Relaxed surfaces of Zr4Ir (I4/m)

Miller indices refer to the conventional cell with roughly a = 7.9 Å, c = 3.4 Å. A slab's termination, or an adsorbate's site, needn't be the most stable one. Unless it was free, the lattice is the bulk crystal's, which may come from another functional.

A (110) slab (3 Ir and 12 Zr atoms), relaxed in r2SCAN+rVV10:
15
Lattice="3.3865 0 0 1.6932 5.5149 0 0 0 30.0595" pbc="T T F"
Zr 3.386 0.875 7.643
Zr 1.693 3.363 8.423
Ir 3.386 5.496 9.492
Zr 3.386 2.052 10.586
Zr 1.693 4.449 11.508
Zr 1.693 1.063 13.024
Zr 3.386 3.493 13.958
Ir 0 0 15.03
Zr 1.693 2.022 16.102
Zr 3.386 4.452 17.035
Zr 3.386 1.066 18.552
Zr 1.693 3.463 19.473
Ir 1.693 0.019 20.567
Zr 3.386 2.152 21.636
Zr 1.693 4.64 22.416

A (100) slab (4 Ir and 16 Zr atoms), relaxed in r2SCAN+rVV10 with the first 8 atoms held:
20
Lattice="3.3865 0 0 0 7.7993 0 0 0 29.5483" pbc="T T F"
Zr 0 4.573 11.851
Zr 1.693 2.176 12.901
Ir 0 0 13.575
Zr 1.693 5.624 14.249
Zr 0 3.226 15.299
Zr 1.693 0.674 15.751
Zr 0 6.075 16.801
Ir 1.693 3.9 17.475
Zr 0 3.418 7.731
Zr 1.693 0.842 7.949
Zr 0 6.197 9
Ir 1.693 3.928 9.708
Zr 0 1.65 10.358
Zr 1.693 7.109 11.38
Zr 0 1.815 18.246
Zr 1.693 7.115 19.045
Zr 0 4.595 19.743
Zr 1.693 2.032 20.956
Ir 0 7.702 21.051
Zr 1.693 5.923 22.006

A (310) slab (6 Ir and 24 Zr atoms), relaxed in r2SCAN+rVV10:
30
Lattice="3.3865 0 0 1.6932 12.3318 0 0 0 27.7105" pbc="T T F"
Zr 3.386 2.817 7.566
Zr 3.386 6.882 7.609
Zr 1.693 9.561 7.675
Zr 3.386 12.264 7.955
Ir 1.693 4.81 8.078
Zr 1.693 2.221 10.116
Zr 3.386 4.823 10.15
Zr 3.386 9.983 10.131
Ir 1.693 12.267 10.103
Zr 1.693 7.411 10.218
Zr 3.386 12.269 12.406
Zr 1.693 5.17 12.626
Ir 3.386 7.401 12.619
Zr 1.693 9.643 12.675
Zr 3.386 2.503 12.768
Zr 1.693 7.362 14.942
Zr 3.386 0.223 15.035
Ir 1.693 2.464 15.091
Zr 3.386 4.696 15.085
Zr 3.386 9.928 15.304
Zr 3.386 2.455 17.493
Zr 1.693 5.042 17.561
Zr 3.386 7.644 17.595
Ir 1.693 9.93 17.607
Zr 3.386 12.215 17.579
Ir 3.386 5.056 19.632
Zr 3.386 9.933 19.756
Zr 3.386 0.305 20.035
Zr 1.693 2.984 20.102
Zr 1.693 7.049 20.144

A (121) slab (6 Ir and 24 Zr atoms), relaxed in r2SCAN+rVV10:
30
Lattice="5.769 0 0 1.4909 7.3481 0 0 0 27.383" pbc="T T F"
Zr 1.068 2.584 7.548
Zr 3.957 3.822 7.627
Zr 4.302 0.65 7.749
Zr 2.826 6.705 7.749
Ir 6.258 5.178 7.881
Ir 5.77 0.035 9.952
Zr 2.461 1.474 10.046
Zr 2.045 4.526 9.982
Zr 4.789 5.872 9.989
Zr 5.259 2.809 10.141
Zr 4.334 0.684 12.42
Ir 0.996 2.102 12.439
Zr 3.014 6.718 12.37
Zr 3.405 3.631 12.591
Zr 6.262 4.953 12.626
Zr 2.489 1.465 14.757
Zr 5.346 2.788 14.792
Ir 1.986 4.316 14.944
Zr 4.417 5.734 14.963
Zr 1.459 7.048 15.013
Zr 3.492 3.609 17.242
Zr 6.29 4.944 17.337
Zr 3.962 0.546 17.394
Zr 0.937 1.892 17.401
Ir 2.981 6.383 17.431
Ir 2.493 1.24 19.502
Zr 4.449 5.768 19.634
Zr 1.647 7.062 19.634
Zr 4.794 2.596 19.756
Zr 1.914 3.834 19.835

A (210) slab (6 Ir and 24 Zr atoms), relaxed in r2SCAN+rVV10 with the first 12 atoms held:
30
Lattice="3.3865 0 0 0 17.4397 0 0 0 24.7263" pbc="T T F"
Zr 1.693 3.118 10.25
Zr 0 5.602 10.988
Zr 1.693 8.217 11.121
Ir 0 10.464 11.491
Zr 1.693 12.711 11.861
Zr 0 15.326 11.994
Zr 1.693 0.37 12.732
Zr 0 2.985 12.865
Ir 1.693 5.232 13.235
Zr 0 7.479 13.605
Zr 1.693 10.094 13.738
Zr 0 12.578 14.476
Zr 1.693 1.313 7.595
Zr 0 16.025 7.705
Zr 1.693 5.556 8.246
Ir 0 3.356 8.259
Zr 0 8.095 8.659
Zr 1.693 10.752 9.285
Zr 0 13.383 9.41
Ir 1.693 15.691 9.738
Zr 0 0.552 10.095
Zr 1.693 15.143 14.631
Ir 0 0.005 14.988
Zr 1.693 2.312 15.316
Zr 0 4.943 15.441
Zr 1.693 7.601 16.067
Zr 0 10.14 16.48
Ir 1.693 12.339 16.467
Zr 1.693 17.111 17.021
Zr 0 14.383 17.131

A (231) slab (6 Ir and 24 Zr atoms), relaxed in r2SCAN+rVV10:
30
Lattice="5.769 0 0 2.4849 9.7937 0 0 0 25.2709" pbc="T T F"
Zr 4.809 4.415 7.657
Zr 1.838 3.302 7.952
Zr 2.972 0.477 8.429
Ir 5.274 1.817 8.357
Zr 2.605 9.008 8.602
Zr 5.801 7.21 9.304
Zr 2.947 5.925 9.551
Ir 6.225 4.491 9.883
Zr 3.762 2.999 10.262
Zr 1.047 1.648 10.546
Zr 4.282 0.014 11.12
Zr 3.926 8.519 11.372
Ir 7.226 7.09 11.704
Zr 4.803 5.702 12.016
Zr 1.999 4.403 12.303
Zr 5.261 2.716 12.968
Zr 2.457 1.417 13.255
Ir 0.034 0.028 13.567
Zr 5.819 8.393 13.899
Zr 2.978 7.104 14.151
Zr 6.213 5.47 14.725
Zr 3.498 4.119 15.009
Ir 1.035 2.627 15.388
Zr 4.313 1.193 15.72
Zr 3.944 9.702 15.967
Zr 7.14 7.904 16.668
Zr 4.288 6.642 16.842
Ir 1.986 5.302 16.914
Zr 5.422 3.817 17.318
Zr 2.451 2.703 17.614

A (100) slab (8 Ir and 32 Zr atoms), relaxed in r2SCAN+rVV10:
40
Lattice="3.3865 0 0 0 15.5986 0 0 0 31.05" pbc="T T F"
Zr 0 11.06 7.781
Zr 1.693 8.393 8.265
Zr 0 5.7 8.973
Zr 0 13.88 8.994
Ir 1.693 11.745 9.719
Zr 0 1.759 10.096
Ir 1.693 3.896 10.051
Zr 0 9.511 10.459
Zr 1.693 7.043 11.264
Zr 1.693 14.888 11.292
Zr 0 12.38 11.883
Zr 0 4.54 12.007
Zr 1.693 2.032 12.8
Zr 1.693 9.933 12.966
Ir 0 7.797 13.586
Ir 0 15.53 13.563
Zr 1.693 13.405 14.247
Zr 1.693 5.703 14.269
Zr 0 3.213 15.221
Zr 0 11.024 15.334
Zr 1.693 0.675 15.716
Zr 1.693 8.486 15.829
Zr 0 5.996 16.781
Zr 0 13.892 16.803
Ir 1.693 3.902 17.464
Ir 1.693 11.767 17.487
Zr 0 1.766 18.084
Zr 0 9.667 18.25
Zr 1.693 7.159 19.043
Zr 1.693 14.918 19.167
Zr 0 4.656 19.786
Zr 0 12.409 19.758
Zr 1.693 2.187 20.59
Ir 0 7.803 20.999
Zr 1.693 9.94 20.954
Ir 0 15.553 21.331
Zr 1.693 5.999 22.077
Zr 1.693 13.418 22.056
Zr 0 3.306 22.785
Zr 1.693 0.639 23.268
